Relaxed structures from a DFT study of HCl adsorbed on Rh(111) precovered with 7.0 Cl per nm²

They can include metastable forms and reference structures, such as a clean host or a free molecule. Learned potentials proposed many of the starting structures, and made any amorphous part.

A slab (Cl8HRh64), relaxed in rev-vdW-DF2 with the first 32 atoms held:
73
Lattice="10.7803 0 0 -5.3901 9.336 0 0 0 25" pbc="T T F"
Rh 0 1.556 6
Rh 2.695 1.556 6
Rh 5.39 1.556 6
Rh 8.085 1.556 6
Rh -1.347 3.89 6
Rh 1.347 3.89 6
Rh 4.043 3.89 6
Rh 6.738 3.89 6
Rh -2.695 6.224 6
Rh 0 6.224 6
Rh 2.695 6.224 6
Rh 5.39 6.224 6
Rh -4.043 8.558 6
Rh -1.348 8.558 6
Rh 1.348 8.558 6
Rh 4.043 8.558 6
Rh 1.347 0.778 8.2
Rh 4.043 0.778 8.2
Rh 6.738 0.778 8.2
Rh 9.433 0.778 8.2
Rh 0 3.112 8.2
Rh 2.695 3.112 8.2
Rh 5.39 3.112 8.2
Rh 8.085 3.112 8.2
Rh -1.347 5.446 8.2
Rh 1.347 5.446 8.2
Rh 4.043 5.446 8.2
Rh 6.738 5.446 8.2
Rh -2.695 7.78 8.2
Rh 0 7.78 8.2
Rh 2.695 7.78 8.2
Rh 5.39 7.78 8.2
Rh 0.003 0.012 10.369
Rh 5.382 0.002 10.361
Rh 1.355 2.345 10.399
Rh 4.051 2.328 10.386
Rh 6.734 2.337 10.36
Rh 9.421 2.336 10.376
Rh -0.01 4.669 10.367
Rh 2.699 4.658 10.373
Rh 5.394 4.686 10.372
Rh 8.088 4.66 10.413
Rh -4.027 6.997 10.377
Rh -1.337 7.003 10.412
Rh 1.34 7.014 10.375
Rh 4.037 6.997 10.368
Rh -2.712 9.329 10.374
Rh 2.706 9.331 10.365
Rh 8.089 1.55 12.524
Rh 5.387 1.553 12.512
Rh 1.384 3.877 12.537
Rh 2.703 6.24 12.524
Rh 5.383 6.223 12.528
Rh 1.349 8.546 12.534
Rh -4.046 8.572 12.53
Rh 4.032 8.558 12.524
Rh -0.013 1.565 12.554
Rh 2.681 1.556 12.565
Rh -1.374 3.863 12.573
Rh 4.048 3.897 12.557
Rh 6.721 3.918 12.567
Rh -2.661 6.205 12.582
Rh -0.009 6.254 12.553
Rh -1.378 8.556 12.573
Cl 6.852 0.68 14.407
Cl 1.417 5.513 14.396
Cl 5.297 7.821 14.408
Cl 3.303 0.426 14.537
Cl -0.635 2.665 14.548
Cl 5.332 3.89 14.539
Cl -2.482 6.025 14.87
H -0.937 7.143 16.037
Cl -0.052 7.732 16.807

A slab (Cl8HRh64), relaxed in rev-vdW-DF2 with the first 32 atoms held:
73
Lattice="10.7803 0 0 -5.3901 9.336 0 0 0 25" pbc="T T F"
Rh 0 1.556 6
Rh 2.695 1.556 6
Rh 5.39 1.556 6
Rh 8.085 1.556 6
Rh -1.347 3.89 6
Rh 1.347 3.89 6
Rh 4.043 3.89 6
Rh 6.738 3.89 6
Rh -2.695 6.224 6
Rh 0 6.224 6
Rh 2.695 6.224 6
Rh 5.39 6.224 6
Rh -4.043 8.558 6
Rh -1.348 8.558 6
Rh 1.348 8.558 6
Rh 4.043 8.558 6
Rh 1.347 0.778 8.2
Rh 4.043 0.778 8.2
Rh 6.738 0.778 8.2
Rh 9.433 0.778 8.2
Rh 0 3.112 8.2
Rh 2.695 3.112 8.2
Rh 5.39 3.112 8.2
Rh 8.085 3.112 8.2
Rh -1.347 5.446 8.2
Rh 1.347 5.446 8.2
Rh 4.043 5.446 8.2
Rh 6.738 5.446 8.2
Rh -2.695 7.78 8.2
Rh 0 7.78 8.2
Rh 2.695 7.78 8.2
Rh 5.39 7.78 8.2
Rh 5.392 0.016 10.37
Rh 10.778 0.001 10.378
Rh -1.342 2.344 10.377
Rh 1.33 2.334 10.403
Rh 4.029 2.327 10.374
Rh 6.747 2.331 10.373
Rh -0.005 4.671 10.358
Rh 2.704 4.656 10.368
Rh 5.386 4.684 10.368
Rh 8.064 4.67 10.369
Rh -4.037 7.014 10.406
Rh -1.34 6.998 10.385
Rh 1.342 7.002 10.358
Rh 4.031 7.009 10.381
Rh -2.693 9.327 10.375
Rh 2.697 9.325 10.403
Rh 2.682 1.557 12.545
Rh 5.395 1.553 12.527
Rh 8.089 1.557 12.542
Rh 1.352 3.87 12.542
Rh 4.029 3.885 12.528
Rh 6.726 3.91 12.523
Rh 0 6.221 12.509
Rh 2.698 6.214 12.523
Rh -0.035 1.601 12.565
Rh -1.381 3.908 12.552
Rh -2.708 6.223 12.565
Rh 5.378 6.237 12.555
Rh 4.018 8.518 12.567
Rh -3.994 8.56 12.559
Rh -1.33 8.565 12.553
Rh 1.337 8.581 12.565
Cl 5.336 3.141 14.412
Cl 1.478 5.318 14.424
Cl 1.961 0.528 14.54
Cl 9.312 1.436 14.544
Cl -2.058 5.098 14.535
Cl 0.023 8.547 14.542
Cl 4.728 7.251 14.589
H -4.205 7.319 16.171
Cl -3.304 7.267 17.107

A slab (Cl8HRh64), relaxed in rev-vdW-DF2 with the first 32 atoms held:
73
Lattice="10.7803 0 0 -5.3901 9.336 0 0 0 25" pbc="T T F"
Rh 0 1.556 6
Rh 2.695 1.556 6
Rh 5.39 1.556 6
Rh 8.085 1.556 6
Rh -1.347 3.89 6
Rh 1.347 3.89 6
Rh 4.043 3.89 6
Rh 6.738 3.89 6
Rh -2.695 6.224 6
Rh 0 6.224 6
Rh 2.695 6.224 6
Rh 5.39 6.224 6
Rh -4.043 8.558 6
Rh -1.348 8.558 6
Rh 1.348 8.558 6
Rh 4.043 8.558 6
Rh 1.347 0.778 8.2
Rh 4.043 0.778 8.2
Rh 6.738 0.778 8.2
Rh 9.433 0.778 8.2
Rh 0 3.112 8.2
Rh 2.695 3.112 8.2
Rh 5.39 3.112 8.2
Rh 8.085 3.112 8.2
Rh -1.347 5.446 8.2
Rh 1.347 5.446 8.2
Rh 4.043 5.446 8.2
Rh 6.738 5.446 8.2
Rh -2.695 7.78 8.2
Rh 0 7.78 8.2
Rh 2.695 7.78 8.2
Rh 5.39 7.78 8.2
Rh 1.339 7.008 10.335
Rh 2.698 0.003 10.35
Rh 5.377 0.007 10.415
Rh 8.071 0.006 10.358
Rh -1.347 2.341 10.39
Rh 1.336 2.343 10.355
Rh 4.036 2.33 10.386
Rh 6.743 2.334 10.377
Rh -0.004 4.668 10.394
Rh 2.703 4.676 10.361
Rh 5.39 4.668 10.404
Rh 8.079 4.668 10.425
Rh -1.351 6.992 10.361
Rh 4.042 7.013 10.396
Rh 6.734 7.005 10.402
Rh 5.386 9.334 10.35
Rh 2.717 1.545 12.521
Rh 8.084 1.54 12.544
Rh 0.001 1.589 12.514
Rh 4.015 3.912 12.532
Rh 0.008 6.217 12.525
Rh 2.687 6.251 12.518
Rh -4.068 8.553 12.514
Rh 1.321 8.557 12.534
Rh 4.025 8.563 12.544
Rh 5.388 1.549 12.573
Rh -1.337 3.893 12.579
Rh 1.359 3.913 12.554
Rh 6.74 3.882 12.571
Rh -2.699 6.218 12.565
Rh 5.378 6.24 12.597
Rh -1.345 8.551 12.558
Cl 1.369 0.819 14.382
Cl 1.352 7.018 14.433
Cl 8.825 0.399 14.53
Cl 6.059 2.711 14.55
Cl -2.114 7.406 14.54
Cl 2.791 3.907 14.617
Cl -1.089 3.931 14.84
H 4.224 5.387 15.144
Cl 5.247 6.248 15.087

A slab (Cl8HRh64), relaxed in rev-vdW-DF2 with the first 32 atoms held:
73
Lattice="10.7803 0 0 -5.3901 9.336 0 0 0 25" pbc="T T F"
Rh 0 1.556 6
Rh 2.695 1.556 6
Rh 5.39 1.556 6
Rh 8.085 1.556 6
Rh -1.347 3.89 6
Rh 1.347 3.89 6
Rh 4.043 3.89 6
Rh 6.738 3.89 6
Rh -2.695 6.224 6
Rh 0 6.224 6
Rh 2.695 6.224 6
Rh 5.39 6.224 6
Rh -4.043 8.558 6
Rh -1.348 8.558 6
Rh 1.348 8.558 6
Rh 4.043 8.558 6
Rh 1.347 0.778 8.2
Rh 4.043 0.778 8.2
Rh 6.738 0.778 8.2
Rh 9.433 0.778 8.2
Rh 0 3.112 8.2
Rh 2.695 3.112 8.2
Rh 5.39 3.112 8.2
Rh 8.085 3.112 8.2
Rh -1.347 5.446 8.2
Rh 1.347 5.446 8.2
Rh 4.043 5.446 8.2
Rh 6.738 5.446 8.2
Rh -2.695 7.78 8.2
Rh 0 7.78 8.2
Rh 2.695 7.78 8.2
Rh 5.39 7.78 8.2
Rh 0.007 0.013 10.405
Rh 5.386 0 10.357
Rh 8.075 0.006 10.378
Rh -1.349 2.336 10.378
Rh 1.349 2.324 10.378
Rh 6.74 2.323 10.402
Rh 4.045 2.35 10.37
Rh -2.691 4.679 10.376
Rh -0.016 4.668 10.405
Rh 2.68 4.66 10.375
Rh 5.399 4.665 10.373
Rh -1.352 7.004 10.358
Rh 1.357 6.989 10.368
Rh 4.039 7.016 10.367
Rh 6.717 7.004 10.37
Rh -2.686 9.331 10.385
Rh 4.047 3.886 12.527
Rh 6.743 3.889 12.54
Rh 0.005 6.202 12.543
Rh 2.681 6.218 12.53
Rh 5.379 6.243 12.523
Rh 1.353 8.549 12.523
Rh -1.345 8.556 12.509
Rh 8.062 1.514 12.564
Rh 0.049 1.558 12.563
Rh 2.716 1.562 12.551
Rh 5.381 1.58 12.563
Rh -1.381 3.934 12.563
Rh 1.332 3.888 12.553
Rh -2.728 6.243 12.556
Rh -4.053 8.557 12.565
Rh 4.031 8.566 12.551
Cl 3.987 5.475 14.413
Cl 0.124 7.678 14.408
Cl 4.077 1.564 14.545
Cl 7.974 3.797 14.539
Cl -3.419 7.45 14.547
Cl 8.829 0.309 14.555
Cl 0.684 2.839 14.582
H -0.219 4.445 16.142
Cl -0.568 5.311 17.047

A slab (Cl8HRh64), relaxed in rev-vdW-DF2 with the first 32 atoms held:
73
Lattice="10.7803 0 0 -5.3901 9.336 0 0 0 25" pbc="T T F"
Rh 0 1.556 6
Rh 2.695 1.556 6
Rh 5.39 1.556 6
Rh 8.085 1.556 6
Rh -1.347 3.89 6
Rh 1.347 3.89 6
Rh 4.043 3.89 6
Rh 6.738 3.89 6
Rh -2.695 6.224 6
Rh 0 6.224 6
Rh 2.695 6.224 6
Rh 5.39 6.224 6
Rh -4.043 8.558 6
Rh -1.348 8.558 6
Rh 1.348 8.558 6
Rh 4.043 8.558 6
Rh 1.347 0.778 8.2
Rh 4.043 0.778 8.2
Rh 6.738 0.778 8.2
Rh 9.433 0.778 8.2
Rh 0 3.112 8.2
Rh 2.695 3.112 8.2
Rh 5.39 3.112 8.2
Rh 8.085 3.112 8.2
Rh -1.347 5.446 8.2
Rh 1.347 5.446 8.2
Rh 4.043 5.446 8.2
Rh 6.738 5.446 8.2
Rh -2.695 7.78 8.2
Rh 0 7.78 8.2
Rh 2.695 7.78 8.2
Rh 5.39 7.78 8.2
Rh 2.69 0.009 10.374
Rh 5.369 0.012 10.401
Rh 1.329 2.344 10.402
Rh 4.031 2.333 10.373
Rh 6.743 2.329 10.371
Rh 9.428 2.34 10.368
Rh -0.01 4.667 10.37
Rh 2.701 4.663 10.373
Rh 5.383 4.679 10.364
Rh 8.065 4.679 10.402
Rh -1.339 6.999 10.37
Rh 1.345 7.013 10.369
Rh 4.021 7.015 10.397
Rh 6.724 7.004 10.363
Rh -5.383 9.333 10.374
Rh 2.685 9.333 10.371
Rh 0.004 1.582 12.549
Rh 8.073 1.57 12.52
Rh 1.329 3.873 12.547
Rh 4.033 3.898 12.519
Rh 6.744 3.912 12.537
Rh -2.709 6.21 12.533
Rh -0.017 6.227 12.52
Rh 2.704 6.246 12.545
Rh -4.054 8.56 12.519
Rh 5.377 1.538 12.551
Rh 2.659 1.574 12.575
Rh -1.388 3.915 12.589
Rh 5.361 6.241 12.559
Rh 4.028 8.538 12.55
Rh -1.337 8.576 12.55
Rh 1.317 8.577 12.567
Cl 9.395 0.843 14.402
Cl 5.404 3.168 14.387
Cl 1.307 5.457 14.388
Cl -2.706 7.705 14.42
Cl 2.209 1.809 14.81
Cl 4.786 6.609 14.758
Cl 0.761 8.896 14.772
Cl -1.667 4.024 15.184
H -2.033 5.279 15.227
